Relaxed point defects in In3GaSb4 (I-42m)

Each is one defect in a periodic cell, named by the atoms that it adds and removes. Nearby atoms may have rearranged, and its site needn't be the most stable one. Unless it was free, the lattice is the bulk crystal's, which may come from another functional.

In in place of one Sb atom (Ga16In49Sb63, charge -2), relaxed in r2SCAN+rVV10:
128
Lattice="0 -12.8386 -12.8131 -12.8386 0 -12.8131 12.8386 0 -12.8131" pbc="T T T"
In -3.17 -12.832 -35.241
In 3.125 -12.756 -35.177
In 0.081 -9.707 -35.177
In 1.506 -11.326 -33.548
Ga 0.049 -12.81 -32.085
In 3.149 -9.697 -32.129
In -3.157 -9.625 -32.021
Ga 0.007 -6.447 -32.042
Sb -1.52 -11.351 -30.482
Sb 4.888 -11.284 -30.501
Sb 1.566 -7.953 -30.502
In 0.006 -9.625 -28.871
In -9.631 -12.83 -28.816
In -3.213 -12.813 -28.82
In 6.416 -9.65 -28.838
In -6.408 -9.621 -28.828
In 3.193 -6.422 -28.836
Sb -4.746 -11.159 -27.158
Sb 1.679 -11.166 -27.19
Sb 8.087 -11.165 -27.175
Sb -1.662 -8.1 -27.181
Sb 4.751 -8.09 -27.178
Sb 1.675 -4.751 -27.176
Ga 3.212 -9.633 -25.652
In -6.423 -12.822 -25.608
Ga -9.618 -9.618 -25.613
Ga -3.205 -9.619 -25.641
In -6.414 -6.419 -25.613
In -0.003 -6.418 -25.622
In 6.418 -6.422 -25.608
Ga 3.19 -3.212 -25.645
In -0.002 0.001 -25.57
Sb -8.108 -11.178 -24.078
Sb -1.68 -11.158 -24.087
Sb 4.741 -11.152 -24.084
Sb 11.158 -11.109 -24.077
Sb -4.732 -8.109 -24.076
Sb 1.69 -8.104 -24.086
Sb 8.117 -8.099 -24.084
Sb -1.673 -4.728 -24.081
Sb 4.736 -4.725 -24.085
Sb 1.725 -1.68 -24.079
In -3.217 -12.836 -22.423
In -6.45 -9.623 -22.427
In 0.001 -9.627 -22.429
In 6.435 -9.628 -22.423
In -9.614 -6.456 -22.422
In -3.204 -6.415 -22.432
In 3.208 -6.407 -22.425
In 9.635 -6.42 -22.4
In 0.004 -3.171 -22.43
In 6.414 -3.205 -22.401
Sb -4.901 -11.305 -20.764
Sb 1.539 -11.301 -20.762
Sb 7.978 -11.296 -20.763
Sb -1.535 -7.956 -20.762
Sb 4.888 -7.951 -20.767
Sb 11.327 -7.959 -20.799
Sb -4.878 -4.881 -20.77
Sb 1.535 -4.868 -20.766
Sb 7.954 -4.884 -20.765
Sb 4.871 -1.518 -20.801
Sb -7.94 -7.949 -20.727
Sb -1.544 -1.545 -20.735
Ga 6.438 -12.829 -19.231
In -3.221 -9.635 -19.212
In 3.216 -9.624 -19.204
Ga -6.405 -6.411 -19.241
Ga 0.003 -6.409 -19.234
Ga 6.429 -6.419 -19.225
In -9.623 -3.218 -19.21
In -3.212 -3.213 -19.224
In 3.214 -3.174 -19.211
In 9.629 -3.217 -19.206
Ga 6.389 -0.008 -19.229
Sb -1.524 -11.312 -17.673
Sb 4.9 -11.313 -17.67
Sb 7.959 -7.954 -17.685
Sb -4.896 -7.942 -17.669
Sb 1.524 -7.942 -17.671
Sb -7.935 -4.898 -17.669
Sb -1.525 -4.889 -17.671
Sb 4.891 -4.889 -17.687
Sb 11.323 -4.898 -17.683
Sb -4.884 -1.524 -17.669
Sb 1.495 -1.537 -17.663
Sb 7.945 -1.525 -17.686
In 3.217 -0.004 -16.055
In 0.005 -9.631 -16.006
In -3.203 -6.421 -16.019
In 3.218 -6.412 -16.016
In 9.635 -6.419 -16.022
In -6.419 -3.201 -16.018
In 0.02 -3.221 -16.003
In 6.422 -3.21 -16.023
In 12.834 -3.212 -16.014
In 9.624 -0.006 -16.017
Sb 4.749 -8.091 -14.358
Sb -4.743 -4.744 -14.354
Sb 8.097 -4.745 -14.359
Sb -8.092 -1.674 -14.35
Sb -1.678 -1.677 -14.362
Sb 4.744 -1.669 -14.365
Sb 11.172 -1.665 -14.352
Sb 1.675 -11.16 -14.335
Sb -1.675 -8.092 -14.35
Sb 1.681 -4.751 -14.344
Ga -3.213 -9.647 -12.832
In 0.016 -6.424 -12.793
Ga -3.205 -3.205 -12.816
Ga 3.225 -3.213 -12.826
Ga 9.634 -3.207 -12.826
In 0.008 0 -12.819
In 6.424 -0.006 -12.807
Sb 1.664 -8.106 -11.264
Sb -1.686 -4.74 -11.266
Sb 4.737 -4.738 -11.259
Sb -4.742 -1.688 -11.266
Sb 1.689 -1.686 -11.272
Sb 8.115 -1.674 -11.266
In 0.01 -3.222 -9.608
In 6.428 -3.204 -9.616
In 3.216 -0.001 -9.614
Sb 1.547 -4.898 -7.951
Sb -1.534 -1.539 -7.955
Sb 4.892 -1.531 -7.945
Ga 0.001 -0.004 -6.416
Sb 1.533 -1.526 -4.858

In in place of one Sb atom (Ga16In49Sb63), loosely relaxed in r2SCAN+rVV10:
128
Lattice="0 -12.8386 -12.8131 -12.8386 0 -12.8131 12.8386 0 -12.8131" pbc="T T T"
In 0.036 -9.703 -35.206
In 1.46 -11.36 -33.582
Ga -0.002 -6.451 -32.059
In 3.188 -9.722 -32.004
Ga 0.015 -12.768 -31.898
Sb 4.912 -11.341 -30.473
Sb 1.535 -7.974 -30.508
Sb -1.586 -11.298 -30.423
In -0.008 -9.611 -28.81
In 6.416 -9.62 -28.813
In 3.205 -6.433 -28.821
In -0.008 -3.223 -28.831
Sb 1.675 -11.163 -27.17
Sb 8.079 -11.175 -27.177
Sb 4.736 -8.098 -27.159
Sb 1.667 -4.755 -27.175
Sb -4.752 -11.15 -27.149
Sb -1.675 -8.077 -27.15
In 0.005 -12.837 -25.602
Ga -3.202 -9.622 -25.623
Ga 3.204 -9.637 -25.619
In -6.416 -6.419 -25.616
In -0.003 -6.404 -25.592
In 6.412 -6.415 -25.592
In 0 -0.003 -25.59
Sb -8.088 -11.172 -24.108
Sb -1.683 -11.157 -24.07
Sb 4.738 -11.155 -24.065
Sb 11.139 -11.121 -24.113
Sb -4.73 -8.093 -24.074
Sb 1.684 -8.098 -24.069
Sb 8.102 -8.102 -24.08
Sb -1.676 -4.704 -24.063
Sb 4.726 -4.725 -24.08
Sb 1.725 -1.663 -24.078
In 9.655 -12.817 -22.428
In -9.661 -12.736 -22.373
In -6.427 -9.638 -22.438
In 0.003 -9.63 -22.409
In 6.425 -9.625 -22.408
In -9.645 -6.451 -22.424
In -3.201 -6.407 -22.418
In 3.211 -6.41 -22.41
In 9.617 -6.416 -22.405
In -6.422 -3.209 -22.415
In 0.019 -3.159 -22.414
In 6.423 -3.216 -22.409
Sb -4.896 -11.306 -20.762
Sb 7.969 -11.299 -20.759
Sb -7.984 -8.001 -20.76
Sb -1.535 -7.95 -20.756
Sb 11.314 -7.961 -20.81
Sb 4.885 -7.949 -20.753
Sb -4.888 -4.887 -20.76
Sb 1.534 -4.864 -20.762
Sb 7.949 -4.885 -20.757
Sb 4.883 -1.52 -20.81
Sb 1.535 -11.305 -20.747
Sb -1.481 -1.46 -20.741
Ga 6.428 -12.828 -19.227
In -3.208 -9.642 -19.211
In 3.213 -9.625 -19.194
In 9.648 -9.605 -19.221
Ga -6.433 -6.441 -19.215
Ga 0.005 -6.409 -19.231
Ga 6.412 -6.406 -19.217
In -9.636 -3.211 -19.207
In -3.192 -3.181 -19.216
In 3.215 -3.169 -19.228
In 9.637 -3.229 -19.201
Ga 6.416 -0.03 -19.239
Sb -1.524 -11.315 -17.668
Sb 4.898 -11.314 -17.666
Sb -4.893 -7.955 -17.678
Sb 1.523 -7.938 -17.669
Sb 7.946 -7.944 -17.682
Sb -7.956 -4.906 -17.678
Sb -1.528 -4.878 -17.683
Sb 4.88 -4.869 -17.682
Sb 11.324 -4.916 -17.681
Sb -4.894 -1.531 -17.675
Sb 7.956 -1.535 -17.681
Sb 1.517 -1.549 -17.637
In 3.205 -12.833 -16.004
In 0.005 -9.632 -16.007
In 6.425 -9.622 -16.014
In -3.214 -6.409 -16.015
In 3.212 -6.404 -16.019
In 9.627 -6.422 -16.016
In -6.425 -3.221 -16.009
In -0.001 -3.232 -15.978
In 6.419 -3.204 -16.015
In -3.249 -0.009 -15.967
In 3.216 -0.02 -15.992
In 9.626 -0.006 -16.016
Sb -1.681 -8.088 -14.366
Sb 4.745 -8.085 -14.364
Sb 8.096 -4.742 -14.359
Sb -8.093 -1.678 -14.36
Sb 11.17 -1.674 -14.358
Sb 1.676 -11.161 -14.342
Sb 1.681 -4.751 -14.337
Sb -4.745 -4.744 -14.346
Sb -1.677 -1.676 -14.345
Sb 4.751 -1.687 -14.331
Ga -3.23 -9.626 -12.843
Ga 3.22 -9.615 -12.813
In 0 -6.429 -12.796
Ga -9.641 -3.204 -12.828
Ga -3.204 -3.215 -12.801
Ga 3.216 -3.222 -12.801
Ga 9.63 -3.204 -12.825
In -6.413 -0.007 -12.802
In 6.421 -0.004 -12.783
Sb 1.658 -8.113 -11.277
Sb 4.739 -4.754 -11.251
Sb -1.685 -4.749 -11.261
Sb -4.736 -1.69 -11.264
Sb 1.685 -1.689 -11.257
Sb 8.115 -1.683 -11.254
In -0.002 -3.22 -9.599
In -3.215 -0.003 -9.599
In 3.208 -0.001 -9.595
Sb 1.538 -4.897 -7.948
Sb -1.538 -1.543 -7.944
Sb 4.888 -1.533 -7.938
Ga -0.003 -0.01 -6.408
Sb 1.525 -1.531 -4.85

In in place of one Sb atom (Ga16In49Sb63, charge -1, atomic moments summing to 0.6 μB), relaxed in r2SCAN+rVV10:
128
Lattice="0 -12.8386 -12.8131 -12.8386 0 -12.8131 12.8386 0 -12.8131" pbc="T T T"
In -3.185 -12.826 -35.237
In 3.137 -12.74 -35.195
In 0.083 -9.708 -35.2
In 1.486 -11.341 -33.558
In 3.176 -9.686 -32.062
Ga -0.004 -6.448 -32.051
Ga 0.029 -12.796 -32.003
In -3.169 -9.623 -32.027
Sb -1.55 -11.336 -30.454
Sb 4.894 -11.308 -30.494
Sb 1.545 -7.958 -30.499
In -3.228 -12.835 -28.797
In -6.407 -9.624 -28.833
In -0.002 -9.627 -28.844
In 6.412 -9.632 -28.825
In 3.207 -6.426 -28.825
Sb -4.749 -11.157 -27.155
Sb 1.675 -11.168 -27.177
Sb 8.08 -11.169 -27.176
Sb -1.668 -8.091 -27.17
Sb 4.747 -8.091 -27.161
Sb 1.669 -4.756 -27.176
In -6.418 -12.835 -25.614
Ga -3.205 -9.622 -25.636
Ga 3.206 -9.636 -25.636
Ga 9.615 -9.638 -25.645
In -6.416 -6.419 -25.618
In -0.003 -6.418 -25.611
In 6.418 -6.416 -25.589
Ga 3.192 -3.214 -25.639
In -0.011 -0.001 -25.59
Sb -8.101 -11.171 -24.101
Sb -1.684 -11.156 -24.079
Sb 4.736 -11.154 -24.074
Sb 11.149 -11.12 -24.088
Sb -4.732 -8.102 -24.079
Sb 1.686 -8.105 -24.078
Sb 8.111 -8.102 -24.075
Sb -1.679 -4.725 -24.076
Sb 4.727 -4.725 -24.076
Sb 1.71 -1.675 -24.082
In -6.437 -9.634 -22.438
In -0.001 -9.629 -22.421
In 6.427 -9.628 -22.416
In -9.632 -6.441 -22.431
In -3.206 -6.416 -22.425
In 3.205 -6.412 -22.417
In 9.635 -6.426 -22.39
In 0.006 -3.177 -22.423
In 6.41 -3.206 -22.394
Sb -4.9 -11.305 -20.764
Sb 1.534 -11.304 -20.757
Sb 7.967 -11.3 -20.758
Sb -7.959 -7.964 -20.76
Sb -1.54 -7.957 -20.76
Sb 4.883 -7.953 -20.759
Sb 11.328 -7.972 -20.807
Sb -4.884 -4.883 -20.767
Sb 1.528 -4.873 -20.762
Sb 7.95 -4.887 -20.765
Sb 4.861 -1.516 -20.81
Sb -1.52 -1.514 -20.741
Ga 6.427 -12.83 -19.225
In -3.218 -9.639 -19.212
In 3.21 -9.626 -19.201
Ga -6.419 -6.422 -19.225
Ga -0.002 -6.415 -19.23
Ga 6.423 -6.416 -19.224
In -9.631 -3.212 -19.208
In -3.207 -3.203 -19.208
In 3.21 -3.176 -19.218
In 9.626 -3.22 -19.208
Ga 6.391 -0.019 -19.241
Sb -1.527 -11.312 -17.67
Sb 4.893 -11.314 -17.667
Sb 7.956 -7.95 -17.687
Sb -4.896 -7.948 -17.672
Sb 1.52 -7.942 -17.67
Sb -7.945 -4.898 -17.672
Sb -1.528 -4.889 -17.671
Sb 4.886 -4.884 -17.688
Sb 11.319 -4.902 -17.685
Sb -4.892 -1.527 -17.668
Sb 1.5 -1.546 -17.65
Sb 7.941 -1.528 -17.686
In 3.204 -12.833 -16.003
In 0 -9.631 -16.007
In -3.211 -6.417 -16.01
In 3.211 -6.407 -16.022
In 9.632 -6.42 -16.021
In -6.421 -3.21 -16.008
In 0.004 -3.223 -15.988
In 6.417 -3.21 -16.022
In 12.832 -3.216 -16.018
In 3.21 -0.01 -16.031
In 9.618 -0.005 -16.021
Sb -1.682 -8.093 -14.355
Sb 4.751 -8.085 -14.372
Sb 8.094 -4.744 -14.361
Sb -8.098 -1.68 -14.354
Sb 4.746 -1.673 -14.355
Sb 11.163 -1.672 -14.361
Sb 1.673 -11.159 -14.341
Sb -4.745 -4.744 -14.347
Sb 1.68 -4.748 -14.343
Sb -1.681 -1.681 -14.343
Ga 3.223 -9.61 -12.816
In 0.004 -6.418 -12.8
Ga -3.211 -3.212 -12.799
Ga 3.218 -3.212 -12.819
Ga 9.628 -3.207 -12.825
In 0.004 0 -12.802
In 6.418 -0.004 -12.799
Sb 1.666 -8.099 -11.282
Sb -1.686 -4.746 -11.257
Sb 4.739 -4.738 -11.261
Sb -4.746 -1.689 -11.26
Sb 1.687 -1.686 -11.264
Sb 8.11 -1.678 -11.262
In 0.005 -3.219 -9.604
In 6.42 -3.203 -9.609
In -3.218 0.001 -9.606
In 3.211 -0.001 -9.605
Sb -1.536 -1.539 -7.951
Sb 1.541 -4.895 -7.947
Sb 4.888 -1.531 -7.941
Ga -0.004 -0.005 -6.412
Sb 1.527 -1.526 -4.855

One Ga vacancy (Ga5In18Sb24, charge -3), relaxed in r2SCAN+rVV10:
47
Lattice="3.2096 -9.6289 -6.4066 3.2096 9.6289 -6.4066 9.6289 -3.2096 6.4066" pbc="T T T"
In 6.409 -0.002 -12.767
In 6.312 -3.125 -9.505
In 9.547 0.111 -9.524
In 6.541 3.157 -9.536
Sb 7.964 -4.867 -7.965
Sb 11.266 -1.533 -7.942
Sb 4.898 4.86 -7.944
Sb 7.752 1.351 -7.756
Sb 5.097 -1.331 -7.719
In 3.285 -3.14 -6.519
In 9.555 3.139 -6.526
Ga 6.414 -6.379 -6.404
Ga 12.822 -0.018 -6.37
In 9.564 -3.169 -6.293
In 3.269 3.156 -6.291
Sb 7.783 -1.366 -5.08
Sb 5.062 1.352 -5.091
Sb 7.941 -7.964 -4.876
Sb 4.878 -4.85 -4.859
Sb 11.34 -4.876 -4.864
Sb 11.259 1.526 -4.86
Sb 7.939 4.849 -4.878
Sb 14.369 -1.526 -4.796
Sb 4.892 7.946 -4.814
In 6.545 -3.142 -3.292
In 9.563 -0.151 -3.28
In 3.288 0.123 -3.288
In 6.283 3.133 -3.292
In 9.633 -6.415 -3.218
In 9.591 6.417 -3.204
In 12.929 -3.318 -3.091
Sb 4.741 -1.686 -1.615
Sb 8.096 1.666 -1.634
Sb 11.15 -8.1 -1.524
Sb 8.095 -4.744 -1.543
Sb 11.202 -1.666 -1.543
Sb 1.677 1.666 -1.536
Sb 11.16 4.734 -1.549
In 6.411 0.001 -0.054
Ga 3.216 -3.191 -0.001
Ga 9.667 -3.218 -0.005
Ga 9.598 3.175 -0.018
Sb 11.203 -4.747 1.547
Sb 8.09 -1.685 1.528
Sb 11.17 1.698 1.549
In 9.646 -6.442 3.193
In 9.626 0.006 3.208

One Ga vacancy (Ga5In18Sb24, charge -1), relaxed in r2SCAN+rVV10:
47
Lattice="3.2096 -9.6289 -6.4066 3.2096 9.6289 -6.4066 9.6289 -3.2096 6.4066" pbc="T T T"
In 6.433 0.009 -12.779
In 6.307 -3.119 -9.531
In 9.536 0.126 -9.531
In 6.544 3.145 -9.538
Sb 7.949 -4.876 -7.98
Sb 11.285 -1.513 -7.952
Sb 4.902 4.855 -7.931
Sb 5.067 -1.363 -7.688
Sb 7.758 1.346 -7.694
In 3.259 -3.163 -6.495
Ga 6.419 -6.386 -6.423
In 9.584 -3.169 -6.388
Ga 12.841 -0.009 -6.391
In 3.249 3.153 -6.362
Ga 6.407 6.425 -6.384
Sb 7.805 -1.383 -5.026
Sb 5.052 1.362 -5.034
Sb 7.925 -7.96 -4.866
Sb 4.878 -4.879 -4.852
Sb 11.332 -4.873 -4.863
Sb 11.289 1.543 -4.87
Sb 7.954 4.857 -4.869
Sb 14.383 -1.524 -4.796
Sb 4.884 7.957 -4.797
In 6.481 -3.144 -3.285
In 9.582 -0.073 -3.285
In 3.279 0.078 -3.275
In 6.348 3.144 -3.283
In 9.632 -6.42 -3.244
In 9.605 6.408 -3.214
In 12.937 -3.323 -3.127
Sb 8.099 -4.737 -1.57
Sb 4.719 -1.7 -1.565
Sb 11.178 -1.694 -1.557
Sb 1.685 1.677 -1.552
Sb 8.09 1.661 -1.578
Sb 11.159 -8.093 -1.532
Sb 11.178 4.75 -1.541
In 6.36 -6.465 -0.133
Ga 9.644 -3.223 -0.011
In 6.395 -0.013 -0.028
Ga 9.619 3.195 -0.047
Sb 8.086 -1.686 1.539
Sb 11.188 -4.753 1.553
Sb 11.166 1.695 1.556
In 9.645 -6.438 3.19
In 9.623 0.003 3.191

One Ga vacancy (Ga5In18Sb24, charge +1), relaxed in r2SCAN+rVV10:
47
Lattice="3.2096 -9.6289 -6.4066 3.2096 9.6289 -6.4066 9.6289 -3.2096 6.4066" pbc="T T T"
In 6.493 -3.287 -9.651
Sb 8.077 1.522 -8.057
Sb 7.952 -4.972 -7.965
Sb 4.908 -1.616 -8.026
Sb 11.35 -1.569 -7.968
Sb 4.932 4.871 -7.968
In 9.645 -3.248 -6.48
In 9.578 3.259 -6.36
Ga 6.441 6.395 -6.384
Ga 6.373 -6.358 -6.341
In 3.206 -3.142 -6.317
Sb 6.249 0.226 -6.285
Sb 7.962 -7.93 -4.875
Sb 11.276 -4.896 -4.852
Sb 8.003 -1.548 -4.852
Sb 14.384 -1.526 -4.907
Sb 11.378 1.627 -4.88
Sb 4.875 7.934 -4.91
Sb 4.907 -4.817 -4.789
Sb 7.671 4.633 -4.775
In 6.501 -9.72 -3.278
In 5.91 2.672 -3.274
In 3.225 -6.444 -3.235
In 9.594 -6.416 -3.161
In 12.88 -3.223 -3.247
In 9.685 0.089 -3.221
In 3.691 0.528 -3.232
In 9.5 6.216 -3.208
In 6.421 -3.14 -3.097
Sb 11.132 -1.75 -1.573
Sb 8.025 1.638 -1.583
Sb 11.174 -8.036 -1.494
Sb 8.108 -4.71 -1.476
Sb 4.711 -1.597 -1.528
Sb 1.72 1.706 -1.515
Sb 11.174 4.69 -1.545
In 12.561 0.234 -0.236
Ga 9.631 -9.603 -0.006
Ga 9.559 3.197 -0.047
Ga 9.649 -3.21 0.114
In 6.454 -0.05 0.063
Sb 8.028 -1.774 1.643
Sb 11.043 1.67 1.607
Sb 11.429 -4.466 1.663
In 9.772 -6.292 3.166
In 9.558 -0.062 3.301
In 9.639 -3.208 6.356

One Ga vacancy (Ga5In18Sb24, atomic moments summing to 0.5 μB), relaxed in r2SCAN+rVV10:
47
Lattice="3.2096 -9.6289 -6.4066 3.2096 9.6289 -6.4066 9.6289 -3.2096 6.4066" pbc="T T T"
In 6.501 -3.276 -9.574
Sb 8.027 -5.031 -8.013
Sb 4.921 -1.592 -7.954
Sb 11.337 -1.565 -7.958
Sb 8.034 1.524 -8.003
Sb 4.912 4.834 -7.886
In 9.614 -3.248 -6.478
Ga 6.384 -6.381 -6.41
Ga 12.822 0.011 -6.387
In 9.59 3.262 -6.365
Sb 6.177 0.315 -6.118
Sb 7.945 -7.944 -4.891
Sb 14.387 -1.53 -4.885
Sb 4.873 7.931 -4.89
Sb 11.279 -4.871 -4.833
Sb 4.894 -4.849 -4.836
Sb 7.98 -1.547 -4.812
Sb 11.325 1.575 -4.849
Sb 7.771 4.762 -4.811
In 3.655 0.548 -3.518
In 6.021 2.703 -3.502
In 6.473 -9.694 -3.253
In 3.219 -6.425 -3.209
In 9.592 -6.43 -3.186
In 12.892 -3.228 -3.203
In 9.567 6.309 -3.229
In 6.374 -3.166 -3.117
In 9.67 0.046 -3.138
Sb 4.664 -1.53 -1.638
Sb 1.756 1.65 -1.588
Sb 8.022 1.702 -1.601
Sb 11.146 -8.069 -1.505
Sb 8.098 -4.721 -1.511
Sb 11.185 -1.749 -1.491
Sb 11.167 4.716 -1.536
Ga 3.254 -3.169 -0.021
In 0.029 0.013 -0.045
In 6.43 -0.027 -0.012
In 12.703 0.079 0.021
Ga 9.56 3.217 -0.035
In 12.795 -6.372 0.075
Ga 9.642 -3.255 0.098
Sb 8.06 -1.715 1.578
Sb 11.072 1.705 1.629
Sb 11.326 -4.583 1.694
In 9.701 -6.387 3.223
In 9.589 -0.049 3.291

One In vacancy (Ga6In17Sb24, charge -3), relaxed in r2SCAN+rVV10:
47
Lattice="3.2096 -9.6289 -6.4066 3.2096 9.6289 -6.4066 9.6289 -3.2096 6.4066" pbc="T T T"
In 6.528 -3.138 -9.721
In 9.537 -0.132 -9.715
In 6.297 3.121 -9.73
Sb 7.928 -4.889 -7.986
Sb 4.889 -1.537 -8.012
Sb 11.314 -1.512 -7.989
Sb 7.933 1.516 -8.018
Sb 4.921 4.871 -7.983
Ga 6.345 -6.471 -6.496
In 9.65 -3.227 -6.446
Ga 6.398 -0.001 -6.432
In 9.6 3.174 -6.422
Ga 12.877 -0.042 -6.329
Ga 6.383 6.437 -6.324
Sb 14.561 -1.73 -5.164
Sb 4.701 8.111 -5.149
Sb 7.909 -7.949 -4.867
Sb 4.878 -4.907 -4.875
Sb 11.328 -4.889 -4.863
Sb 7.955 -1.538 -4.886
Sb 4.859 1.511 -4.847
Sb 11.324 1.564 -4.835
Sb 8.002 4.897 -4.832
In 12.931 -3.102 -3.313
In 9.626 -6.427 -3.219
In 6.401 -3.208 -3.209
In 9.626 0.007 -3.2
In 6.428 3.204 -3.213
In 3.113 0.098 -3.094
In 12.748 3.292 -3.07
In 9.737 6.32 -3.074
Sb 11.153 -8.11 -1.554
Sb 11.182 -1.698 -1.567
Sb 8.095 -4.743 -1.543
Sb 4.723 -1.68 -1.543
Sb 8.103 1.682 -1.522
Sb 1.457 1.479 -1.286
Sb 11.381 4.939 -1.248
In 12.834 -6.406 -0.015
Ga 9.638 -3.21 0.033
In 6.412 -0.014 0.032
In 12.839 0.022 -0.009
Ga 9.702 3.256 -0.041
Sb 11.163 -4.75 1.588
Sb 8.111 -1.676 1.594
Sb 11.156 1.669 1.574
In 9.736 -0.066 3.304

One In vacancy (Ga6In17Sb24, charge -1), relaxed in r2SCAN+rVV10:
47
Lattice="3.2096 -9.6289 -6.4066 3.2096 9.6289 -6.4066 9.6289 -3.2096 6.4066" pbc="T T T"
In 6.453 -3.224 -9.648
Sb 6.636 3.072 -9.403
In 9.011 0.468 -8.622
Sb 4.921 4.974 -7.991
Sb 7.949 -4.942 -7.94
Sb 4.896 -1.625 -7.938
Sb 11.192 -1.469 -7.947
Ga 6.793 -0.058 -6.824
In 3.321 3.144 -6.468
In 9.693 -3.296 -6.392
Ga 6.455 -6.502 -6.315
Ga 12.783 -0.033 -6.349
Sb 5.141 1.442 -5.111
Sb 8.033 4.76 -5.008
Sb 11.377 -4.965 -4.857
Sb 4.835 -4.866 -4.859
Sb 7.954 -1.598 -4.923
Sb 11.201 1.587 -4.938
Sb 14.459 -1.498 -4.839
Sb 7.688 -8.078 -4.557
Sb 5.06 8.129 -4.561
In 3.342 0.056 -3.335
In 6.423 3.192 -3.268
In 9.559 6.427 -3.26
In 9.574 -6.431 -3.247
In 12.905 -3.253 -3.193
In 6.434 -3.208 -3.162
In 9.582 -0.007 -3.246
Sb 11.098 -8.134 -1.555
Sb 11.188 -1.656 -1.615
Sb 1.748 1.659 -1.585
Sb 8.124 -4.73 -1.529
Sb 4.74 -1.624 -1.542
Sb 8.041 1.651 -1.52
Sb 11.168 4.805 -1.497
In 6.267 -6.685 -0.483
In 12.73 -6.428 -0.02
Ga 9.63 -3.143 -0.038
Ga 9.677 3.148 -0.029
Ga 3.248 -3.138 0.11
In 0.149 -0.044 0.083
In 6.293 0.075 0.129
Sb 11.146 -4.674 1.526
Sb 8.078 -1.631 1.544
Sb 11.246 1.613 1.496
In 9.549 -6.365 3.129
In 9.655 0.004 3.221

One In vacancy (Ga6In17Sb24, charge +1), relaxed in r2SCAN+rVV10:
47
Lattice="3.2096 -9.6289 -6.4066 3.2096 9.6289 -6.4066 9.6289 -3.2096 6.4066" pbc="T T T"
In 6.388 -3.149 -9.614
Sb 11.518 -1.75 -8.076
Sb 4.678 5.072 -8.054
Sb 7.924 -4.89 -7.996
Sb 7.935 1.521 -7.967
Sb 4.851 -1.541 -7.913
In 9.63 -3.174 -6.507
Ga 6.37 6.404 -6.453
Ga 6.402 0.006 -6.404
In 9.58 3.19 -6.381
Ga 6.44 -6.382 -6.339
Sb 11.28 -4.827 -4.873
Sb 7.975 -1.519 -4.908
Sb 14.464 -1.509 -4.904
Sb 4.869 1.561 -4.887
Sb 11.361 1.566 -4.875
Sb 4.895 8.021 -4.881
Sb 7.998 -7.931 -4.842
Sb 4.911 -4.834 -4.831
Sb 7.988 4.953 -4.828
In 9.674 0.011 -3.275
In 6.415 3.245 -3.254
In 6.522 -9.648 -3.167
In 9.625 -6.376 -3.151
In 3.204 -6.317 -3.172
In 6.48 -3.175 -3.186
In 12.916 -3.208 -3.236
In 3.195 0.002 -3.232
In 12.375 3.62 -3.111
In 10.115 5.878 -3.055
Sb 4.718 -1.688 -1.569
Sb 11.18 -1.682 -1.625
Sb 8.015 1.576 -1.609
Sb 11.164 -8.089 -1.544
Sb 8.09 -4.722 -1.495
Sb 1.712 1.716 -1.515
Ga 9.622 -9.679 -0.06
In 12.853 0 -0.099
In 12.798 -6.43 0.048
Ga 9.686 -3.171 -0.008
In 6.378 -0.098 0.064
Ga 9.286 2.882 0.254
Sb 11.199 1.643 1.538
Sb 11.099 -4.75 1.588
Sb 8.095 -1.774 1.595
In 9.589 -0.022 3.198
Sb 9.536 -3.309 6.195

One In vacancy (Ga6In17Sb24, atomic moments summing to 0.5 μB), relaxed in r2SCAN+rVV10:
47
Lattice="3.2096 -9.6289 -6.4066 3.2096 9.6289 -6.4066 9.6289 -3.2096 6.4066" pbc="T T T"
In 6.334 -3.213 -9.684
Sb 11.505 -1.784 -8.084
Sb 7.933 -4.869 -8.022
Sb 4.841 -1.531 -7.979
Sb 4.791 5.001 -7.987
Sb 7.952 1.514 -7.925
In 9.592 -3.127 -6.463
Ga 12.808 -0.073 -6.49
Ga 6.455 -6.391 -6.387
Ga 6.336 0.02 -6.411
Ga 6.451 6.398 -6.384
In 9.587 3.217 -6.34
Sb 7.986 -7.96 -4.855
Sb 11.229 -4.843 -4.917
Sb 7.908 -1.484 -4.89
Sb 14.418 -1.526 -4.892
Sb 11.341 1.525 -4.865
Sb 4.81 1.583 -4.884
Sb 4.866 8.016 -4.899
Sb 4.914 -4.864 -4.85
Sb 8.067 4.954 -4.686
In 6.505 -9.665 -3.165
In 3.23 -6.376 -3.185
In 9.621 -6.39 -3.179
In 6.457 -3.195 -3.18
In 12.796 -3.219 -3.246
In 3.199 -0.012 -3.196
In 9.586 0.049 -3.226
In 6.426 3.178 -3.233
In 12.601 3.469 -3.166
In 10.183 5.478 -2.552
Sb 11.159 -8.117 -1.576
Sb 11.13 -1.646 -1.584
Sb 1.682 1.77 -1.581
Sb 8.094 -4.736 -1.499
Sb 4.76 -1.673 -1.52
Sb 8.049 1.646 -1.496
Ga 9.581 3.522 -0.308
In 12.834 -6.458 -0.019
Ga 9.638 -3.166 0.038
In 12.777 0.068 -0.043
In 6.471 -0.131 0.145
Sb 11.052 1.84 1.345
Sb 11.168 -4.754 1.533
Sb 8.007 -1.957 1.78
In 9.565 0.035 3.031
Sb 9.512 -3.275 6.154
